Relaxed structures: P63/mmc Ho(0001) on Fm-3m Th(111)

1 cell of Ho(0001) on 1 of Th(111), with [2-1-10] along [10-1]; the film is strained by −1.2% and −1.2% in the plane and +1.0% along its normal. The learned potential PET-MAD placed the film on the substrate, for up to three pairs of terminations. DFT then relaxed up to 6 Å on each side of the interface, with the rest of the substrate held and the rest of the film rigid, and the same atoms of each slab alone.

The interface (Ho5Th4), relaxed in r2SCAN+rVV10:
9
Lattice="3.551 0 0 -1.7755 3.0753 0 0 0 35.84" pbc="T T F"
Th 0 0.036 6.564
Th 1.775 1.033 9.316
Th -0.019 2.072 12.179
Th 0 0.04 15.072
Ho 0.047 2.077 17.942
Ho 0.047 0.033 20.708
Ho 0.045 2.086 23.497
Ho 0.045 0.034 26.4
Ho 0.045 2.073 29.186

The strained slab of P63/mmc Ho(0001) alone (Ho5), relaxed in r2SCAN+rVV10:
5
Lattice="3.551 0 0 -1.7755 3.0753 0 0 0 25.6" pbc="T T F"
Ho 0.101 2.066 7.259
Ho 0.065 0.038 9.993
Ho 0.063 2.09 12.8
Ho 0.063 0.037 15.703
Ho 0.063 2.076 18.489
